Relaxed structures from a DFT study of Ga on Si's site at the 90° Shockley partial in Si (Fd-3m)

They can include metastable forms and reference structures, such as a clean host or a free molecule. Learned potentials proposed many of the starting structures, and made any amorphous part.

The defect in the dipole's cell (GaSi575, net moment 1 μB), relaxed in r2SCAN:
576
Lattice="18.8433 -18.9121 -0.0004 21.0148 18.9121 -0.0003 0 0 15.3992" pbc="T T T"
Si 23.082 -12.991 0.045
Si 18.671 -12.2 0.041
Si 25.255 -12.159 0.036
Si 11.93 -9.845 0.035
Si 14.169 -9.045 0.001
Si 9.705 -5.783 0.049
Si 30.719 5.8 0.049
Si 26.255 9.064 0
Si 21.786 9.852 -0.001
Si 28.495 9.864 0.034
Si 15.167 12.168 0.034
Si 21.752 12.213 0.042
Si 17.34 13.003 0.044
Si 21.005 -16.15 0.105
Si 16.553 -15.346 0.095
Si 16.455 -12.986 0.051
Si 7.474 -6.65 0.054
Si 9.695 -3.368 0.069
Si 31.786 -2.899 0.11
Si 5.064 -2.746 0.112
Si 35.357 2.761 0.11
Si 8.647 2.896 0.128
Si 30.727 3.384 0.068
Si 4.339 3.568 0.103
Si 32.949 6.668 0.053
Si 23.967 13.001 0.051
Si 17.237 15.356 0.101
Si 23.867 15.361 0.096
Si 19.415 16.164 0.104
Si 37.939 -0.391 0.195
Si 2.477 0.404 0.197
Si 4.735 -0.391 0.264
Si 35.68 0.404 0.258
Si 31.349 -0.621 0.494
Si 9.089 0.618 0.534
Si 29.11 -0.614 1.382
Si 11.36 0.627 1.422
Si 15.748 -0.396 1.688
Si 24.7 0.396 1.706
Si 26.373 -5.919 1.839
Si 26.44 -3.579 1.8
Si 13.15 -3.471 1.823
Si 19.903 -3.541 1.824
Si 28.655 -2.888 1.76
Si 15.452 -2.74 1.817
Si 22.139 -2.736 1.813
Si 22.429 -0.387 1.753
Si 18.012 0.395 1.751
Si 18.291 2.744 1.813
Si 24.996 2.745 1.829
Si 11.777 2.909 1.782
Si 20.527 3.549 1.826
Si 27.295 3.49 1.84
Si 13.992 3.594 1.799
Si 14.055 5.932 1.84
Si 15.294 -9.836 1.93
Si 21.947 -9.843 1.917
Si 28.52 -9.799 1.862
Si 17.526 -9.054 1.917
Si 24.144 -9.037 1.905
Si 30.735 -6.79 1.857
Si 17.56 -6.691 1.874
Si 24.167 -6.692 1.863
Si 13.086 -5.851 1.879
Si 19.792 -5.901 1.864
Si 20.634 5.909 1.866
Si 27.341 5.871 1.876
Si 16.26 6.703 1.863
Si 22.867 6.7 1.876
Si 9.686 6.797 1.858
Si 16.281 9.047 1.905
Si 22.899 9.064 1.918
Si 11.904 9.807 1.862
Si 18.477 9.854 1.917
Si 25.13 9.851 1.931
Si 17.692 -16.139 2.028
Si 19.89 -15.348 2.022
Si 13.091 -13.012 1.984
Si 19.785 -12.992 1.973
Si 15.317 -12.207 1.969
Si 21.983 -12.198 1.964
Si 10.816 -9.019 1.96
Si 10.828 -6.615 1.961
Si 32.914 -5.981 1.964
Si 6.317 -5.883 1.984
Si 32.853 -3.65 2.035
Si 6.243 -3.511 2.023
Si 34.981 -2.755 2.035
Si 8.465 -2.647 2.031
Si 31.954 2.666 2.032
Si 5.437 2.769 2.039
Si 34.176 3.526 2.02
Si 7.567 3.66 2.041
Si 7.507 5.991 1.967
Si 29.599 6.639 1.961
Si 29.611 9.041 1.959
Si 18.439 12.209 1.963
Si 25.105 12.222 1.97
Si 20.637 13.004 1.972
Si 20.529 15.361 2.021
Si 22.727 16.154 2.028
Si 1.405 -0.398 2.116
Si 39.01 0.412 2.113
Si 34.607 -0.409 2.206
Si 5.803 0.422 2.212
Si 8.084 -0.31 2.394
Si 32.319 0.322 2.377
Si 12.376 -0.304 3.417
Ga 28.093 0.363 3.363
Si 25.768 -0.425 3.617
Si 14.671 0.405 3.588
Si 29.636 -3.741 3.724
Si 16.556 -3.536 3.748
Si 23.198 -3.543 3.742
Si 18.818 -2.749 3.745
Si 25.413 -2.749 3.717
Si 12.026 -2.645 3.74
Si 19.091 -0.399 3.681
Si 21.349 0.408 3.683
Si 15 2.748 3.716
Si 21.618 2.76 3.746
Si 17.223 3.539 3.74
Si 10.774 3.756 3.733
Si 18.636 -9.843 3.848
Si 25.225 -9.824 3.835
Si 20.85 -9.052 3.837
Si 27.422 -9.049 3.789
Si 14.202 -6.66 3.809
Si 20.881 -6.695 3.794
Si 27.423 -6.729 3.769
Si 29.641 -6.047 3.768
Si 16.456 -5.898 3.794
Si 23.093 -5.895 3.784
Si 28.443 2.71 3.766
Si 23.88 3.546 3.75
Si 17.326 5.896 3.783
Si 23.976 5.911 3.796
Si 10.78 6.061 3.771
Si 12.999 6.737 3.769
Si 19.541 6.699 3.794
Si 26.23 6.679 3.809
Si 13.002 9.057 3.789
Si 19.571 9.058 3.836
Si 15.198 9.835 3.834
Si 21.786 9.852 3.848
Si 16.551 -15.347 3.945
Si 16.453 -12.987 3.9
Si 23.082 -12.991 3.895
Si 18.669 -12.202 3.892
Si 25.255 -12.159 3.886
Si 11.937 -9.833 3.885
Si 14.174 -9.038 3.851
Si 7.475 -6.651 3.904
Si 9.706 -5.784 3.899
Si 9.695 -3.369 3.919
Si 30.743 3.428 3.919
Si 30.735 5.827 3.899
Si 32.959 6.686 3.904
Si 26.256 9.061 3.851
Si 28.495 9.862 3.885
Si 15.166 12.169 3.884
Si 21.752 12.213 3.891
Si 17.339 13.003 3.893
Si 23.967 13.001 3.9
Si 23.867 15.361 3.945
Si 21.005 -16.15 3.955
Si 31.764 -2.883 3.969
Si 5.065 -2.746 3.961
Si 37.937 -0.392 4.044
Si 2.477 0.404 4.047
Si 35.353 2.762 3.959
Si 8.648 2.896 3.978
Si 4.339 3.568 3.953
Si 17.236 15.356 3.95
Si 19.413 16.164 3.953
Si 4.735 -0.391 4.114
Si 35.677 0.406 4.107
Si 31.299 -0.608 4.362
Si 9.09 0.618 4.384
Si 29.04 -0.641 5.32
Si 11.361 0.627 5.272
Si 15.748 -0.395 5.537
Si 24.679 0.399 5.535
Si 28.645 -2.913 5.643
Si 22.417 -0.385 5.608
Si 18.011 0.395 5.599
Si 11.777 2.909 5.632
Si 13.993 3.594 5.649
Si 28.52 -9.799 5.711
Si 30.734 -6.789 5.704
Si 17.56 -6.69 5.725
Si 24.162 -6.698 5.714
Si 13.086 -5.85 5.729
Si 19.793 -5.9 5.715
Si 26.366 -5.929 5.692
Si 26.427 -3.593 5.651
Si 13.15 -3.471 5.673
Si 19.903 -3.541 5.675
Si 15.452 -2.74 5.666
Si 22.138 -2.735 5.663
Si 18.291 2.744 5.661
Si 24.99 2.748 5.665
Si 20.527 3.549 5.673
Si 27.286 3.508 5.671
Si 14.055 5.932 5.689
Si 20.634 5.909 5.714
Si 27.338 5.881 5.74
Si 16.26 6.702 5.712
Si 22.867 6.701 5.725
Si 9.686 6.797 5.708
Si 11.904 9.807 5.71
Si 13.092 -13.009 5.834
Si 19.784 -12.993 5.823
Si 15.319 -12.205 5.821
Si 21.982 -12.2 5.814
Si 15.295 -9.835 5.781
Si 21.945 -9.846 5.767
Si 17.526 -9.053 5.768
Si 10.816 -9.018 5.811
Si 24.141 -9.041 5.756
Si 10.828 -6.615 5.812
Si 32.912 -5.977 5.812
Si 6.318 -5.883 5.834
Si 7.507 5.991 5.817
Si 29.599 6.64 5.812
Si 16.281 9.047 5.754
Si 29.611 9.043 5.812
Si 22.899 9.065 5.768
Si 18.477 9.854 5.766
Si 25.13 9.851 5.781
Si 18.439 12.209 5.811
Si 25.105 12.222 5.819
Si 20.637 13.004 5.821
Si 17.691 -16.14 5.878
Si 19.889 -15.349 5.872
Si 32.847 -3.644 5.884
Si 6.243 -3.511 5.873
Si 34.979 -2.755 5.883
Si 8.465 -2.647 5.88
Si 31.957 2.676 5.876
Si 5.437 2.769 5.889
Si 34.18 3.529 5.874
Si 7.567 3.66 5.891
Si 20.529 15.36 5.87
Si 22.727 16.154 5.877
Si 1.404 -0.398 5.965
Si 34.601 -0.41 6.048
Si 39.009 0.411 5.962
Si 5.803 0.422 6.062
Si 8.084 -0.31 6.243
Si 32.308 0.33 6.225
Si 12.376 -0.304 7.267
Si 28.042 0.319 7.273
Si 25.748 -0.394 7.445
Si 14.671 0.405 7.438
Si 19.083 -0.399 7.533
Si 21.338 0.409 7.534
Si 27.422 -9.053 7.64
Si 20.885 -6.69 7.645
Si 27.424 -6.733 7.62
Si 29.646 -6.066 7.625
Si 16.453 -5.901 7.644
Si 23.099 -5.887 7.634
Si 29.649 -3.764 7.588
Si 16.553 -3.538 7.598
Si 23.203 -3.53 7.593
Si 18.815 -2.75 7.595
Si 25.425 -2.74 7.567
Si 12.026 -2.645 7.59
Si 15.001 2.748 7.565
Si 28.398 2.663 7.589
Si 21.616 2.761 7.594
Si 17.224 3.538 7.589
Si 23.88 3.547 7.593
Si 10.774 3.756 7.583
Si 17.327 5.895 7.632
Si 23.975 5.912 7.645
Si 10.78 6.061 7.621
Si 13 6.737 7.618
Si 19.541 6.699 7.643
Si 13.002 9.057 7.637
Si 23.082 -12.992 7.745
Si 18.671 -12.201 7.742
Si 25.255 -12.16 7.736
Si 11.93 -9.844 7.735
Si 18.638 -9.841 7.698
Si 25.225 -9.827 7.685
Si 14.169 -9.045 7.701
Si 20.853 -9.049 7.687
Si 14.198 -6.665 7.659
Si 9.706 -5.783 7.749
Si 30.718 5.803 7.749
Si 26.225 6.691 7.664
Si 19.572 9.058 7.685
Si 26.254 9.068 7.705
Si 15.198 9.835 7.682
Si 21.786 9.852 7.697
Si 28.494 9.865 7.736
Si 15.166 12.17 7.731
Si 21.752 12.212 7.74
Si 17.339 13.003 7.742
Si 23.967 13.001 7.75
Si 21.005 -16.15 7.804
Si 16.554 -15.346 7.796
Si 16.455 -12.986 7.751
Si 7.474 -6.65 7.755
Si 9.695 -3.368 7.769
Si 31.769 -2.884 7.823
Si 5.065 -2.746 7.81
Si 35.357 2.763 7.809
Si 8.648 2.896 7.828
Si 30.727 3.387 7.769
Si 4.339 3.568 7.803
Si 32.949 6.669 7.754
Si 17.236 15.356 7.798
Si 23.867 15.361 7.794
Si 19.414 16.163 7.802
Si 37.934 -0.393 7.89
Si 2.478 0.404 7.896
Si 4.735 -0.391 7.963
Si 35.672 0.404 7.952
Si 31.324 -0.604 8.222
Si 9.09 0.618 8.234
Si 29.058 -0.615 9.125
Si 11.361 0.627 9.122
Si 15.746 -0.396 9.389
Si 24.676 0.407 9.393
Si 26.37 -5.925 9.54
Si 26.431 -3.586 9.502
Si 13.149 -3.472 9.523
Si 19.902 -3.54 9.524
Si 28.646 -2.9 9.48
Si 15.45 -2.741 9.517
Si 22.137 -2.735 9.514
Si 22.415 -0.385 9.453
Si 18.008 0.396 9.451
Si 18.29 2.745 9.512
Si 24.977 2.753 9.518
Si 11.778 2.909 9.482
Si 20.527 3.55 9.523
Si 27.277 3.487 9.524
Si 13.993 3.593 9.498
Si 14.055 5.931 9.538
Si 15.294 -9.836 9.631
Si 21.947 -9.844 9.617
Si 28.521 -9.801 9.562
Si 17.526 -9.053 9.618
Si 24.143 -9.038 9.605
Si 30.741 -6.797 9.559
Si 17.56 -6.69 9.574
Si 24.165 -6.694 9.564
Si 13.085 -5.852 9.579
Si 19.793 -5.9 9.565
Si 20.633 5.91 9.565
Si 27.339 5.868 9.58
Si 16.261 6.701 9.561
Si 22.866 6.7 9.574
Si 9.687 6.796 9.558
Si 16.282 9.046 9.601
Si 22.898 9.065 9.618
Si 11.906 9.801 9.563
Si 18.478 9.853 9.615
Si 25.128 9.855 9.633
Si 17.693 -16.14 9.727
Si 19.891 -15.348 9.721
Si 13.091 -13.013 9.684
Si 19.785 -12.992 9.673
Si 15.318 -12.207 9.67
Si 21.983 -12.198 9.664
Si 10.814 -9.021 9.661
Si 10.827 -6.617 9.662
Si 32.917 -5.982 9.662
Si 6.317 -5.882 9.685
Si 32.856 -3.649 9.732
Si 6.242 -3.511 9.723
Si 34.985 -2.757 9.734
Si 8.464 -2.647 9.731
Si 31.958 2.662 9.729
Si 5.437 2.769 9.739
Si 34.179 3.527 9.722
Si 7.567 3.659 9.741
Si 7.508 5.991 9.667
Si 29.597 6.634 9.662
Si 29.61 9.039 9.661
Si 18.44 12.208 9.66
Si 25.104 12.224 9.671
Si 20.637 13.004 9.67
Si 20.531 15.36 9.719
Si 22.728 16.154 9.726
Si 1.405 -0.398 9.812
Si 39.01 0.411 9.808
Si 34.616 -0.41 9.905
Si 5.803 0.422 9.912
Si 8.084 -0.31 10.093
Si 32.336 0.322 10.081
Si 12.375 -0.304 11.117
Si 28.045 0.317 11.109
Si 25.753 -0.394 11.293
Si 14.67 0.405 11.289
Si 29.651 -3.75 11.431
Si 16.553 -3.538 11.448
Si 23.204 -3.528 11.442
Si 18.814 -2.75 11.445
Si 25.426 -2.738 11.418
Si 12.025 -2.645 11.44
Si 19.086 -0.399 11.382
Si 21.342 0.41 11.384
Si 15.001 2.748 11.416
Si 28.398 2.659 11.442
Si 21.613 2.761 11.446
Si 17.224 3.539 11.44
Si 23.875 3.549 11.45
Si 10.774 3.756 11.433
Si 18.639 -9.84 11.547
Si 25.226 -9.825 11.535
Si 27.423 -9.051 11.489
Si 20.853 -9.047 11.536
Si 14.198 -6.665 11.508
Si 20.886 -6.689 11.494
Si 27.426 -6.731 11.469
Si 29.645 -6.055 11.468
Si 16.453 -5.901 11.494
Si 23.1 -5.886 11.483
Si 17.326 5.896 11.483
Si 23.973 5.912 11.495
Si 10.78 6.06 11.471
Si 13.001 6.733 11.469
Si 19.541 6.699 11.494
Si 26.227 6.68 11.51
Si 13.005 9.052 11.488
Si 19.571 9.058 11.536
Si 15.2 9.831 11.531
Si 21.786 9.851 11.548
Si 16.554 -15.346 11.645
Si 16.455 -12.986 11.6
Si 23.082 -12.991 11.595
Si 18.671 -12.2 11.591
Si 25.255 -12.159 11.586
Si 11.929 -9.846 11.585
Si 14.169 -9.046 11.551
Si 7.474 -6.651 11.604
Si 9.705 -5.784 11.599
Si 9.695 -3.369 11.619
Si 30.729 3.382 11.619
Si 30.718 5.799 11.599
Si 32.949 6.667 11.604
Si 26.255 9.061 11.551
Si 28.494 9.862 11.585
Si 15.171 12.164 11.579
Si 21.752 12.212 11.591
Si 17.342 13.001 11.592
Si 23.966 13.003 11.6
Si 17.242 15.354 11.648
Si 23.866 15.362 11.645
Si 21.005 -16.15 11.654
Si 31.778 -2.888 11.67
Si 5.064 -2.746 11.661
Si 37.944 -0.391 11.741
Si 2.475 0.404 11.745
Si 35.358 2.761 11.658
Si 8.648 2.896 11.678
Si 4.339 3.568 11.653
Si 19.418 16.163 11.652
Si 4.734 -0.39 11.813
Si 35.689 0.405 11.803
Si 31.334 -0.609 12.069
Si 9.089 0.618 12.084
Si 29.063 -0.616 12.953
Si 11.36 0.627 12.972
Si 15.747 -0.396 13.238
Si 24.685 0.406 13.246
Si 28.652 -2.899 13.33
Si 22.421 -0.384 13.303
Si 18.01 0.395 13.301
Si 11.777 2.909 13.332
Si 13.993 3.593 13.35
Si 28.521 -9.8 13.411
Si 30.741 -6.796 13.402
Si 17.56 -6.69 13.424
Si 24.166 -6.692 13.413
Si 13.085 -5.852 13.429
Si 19.793 -5.899 13.414
Si 26.372 -5.923 13.39
Si 26.436 -3.584 13.351
Si 13.149 -3.472 13.372
Si 19.902 -3.54 13.373
Si 15.45 -2.741 13.366
Si 22.138 -2.734 13.363
Si 18.29 2.744 13.363
Si 24.979 2.752 13.37
Si 20.527 3.549 13.376
Si 27.279 3.485 13.379
Si 14.055 5.931 13.39
Si 20.633 5.909 13.416
Si 27.339 5.867 13.43
Si 16.26 6.702 13.412
Si 22.867 6.698 13.427
Si 9.687 6.796 13.407
Si 11.906 9.802 13.409
Si 13.091 -13.013 13.534
Si 19.785 -12.992 13.522
Si 15.318 -12.207 13.519
Si 21.983 -12.198 13.513
Si 15.295 -9.836 13.48
Si 21.947 -9.843 13.466
Si 17.526 -9.053 13.467
Si 10.814 -9.022 13.51
Si 24.143 -9.037 13.455
Si 10.827 -6.617 13.511
Si 32.92 -5.989 13.508
Si 6.316 -5.882 13.534
Si 7.507 5.991 13.517
Si 29.597 6.633 13.512
Si 16.281 9.047 13.454
Si 29.61 9.038 13.51
Si 22.899 9.064 13.469
Si 18.477 9.854 13.466
Si 25.129 9.852 13.48
Si 18.439 12.209 13.512
Si 25.104 12.223 13.519
Si 20.637 13.004 13.522
Si 17.693 -16.14 13.577
Si 19.89 -15.348 13.571
Si 32.864 -3.66 13.577
Si 6.242 -3.511 13.572
Si 34.989 -2.759 13.581
Si 8.464 -2.647 13.58
Si 31.96 2.661 13.58
Si 5.437 2.769 13.588
Si 34.18 3.527 13.571
Si 7.567 3.659 13.59
Si 20.53 15.36 13.571
Si 22.727 16.155 13.578
Si 1.405 -0.397 13.665
Si 34.625 -0.411 13.749
Si 39.011 0.412 13.662
Si 5.802 0.422 13.762
Si 8.083 -0.31 13.943
Si 32.35 0.321 13.923
Si 28.07 0.31 14.945
Si 12.376 -0.304 14.967
Si 25.77 -0.393 15.146
Si 14.671 0.405 15.138
Si 19.089 -0.399 15.232
Si 21.346 0.408 15.233
Si 27.423 -9.05 15.338
Si 20.886 -6.688 15.344
Si 27.427 -6.73 15.319
Si 29.649 -6.061 15.312
Si 16.453 -5.901 15.344
Si 23.101 -5.885 15.333
Si 29.657 -3.759 15.276
Si 16.553 -3.538 15.297
Si 23.206 -3.527 15.29
Si 18.815 -2.75 15.294
Si 25.428 -2.737 15.267
Si 12.025 -2.645 15.289
Si 15.001 2.748 15.266
Si 28.401 2.653 15.295
Si 21.618 2.759 15.299
Si 17.223 3.539 15.291
Si 23.883 3.542 15.308
Si 10.774 3.756 15.282
Si 17.326 5.896 15.333
Si 23.976 5.909 15.348
Si 10.78 6.061 15.321
Si 12.999 6.738 15.319
Si 19.541 6.699 15.345
Si 13.002 9.058 15.339
Si 18.639 -9.84 15.397
Si 25.226 -9.825 15.384
Si 20.854 -9.047 15.386
Si 14.198 -6.665 15.358
Si 26.227 6.684 15.358
Si 19.571 9.058 15.386
Si 15.198 9.834 15.384
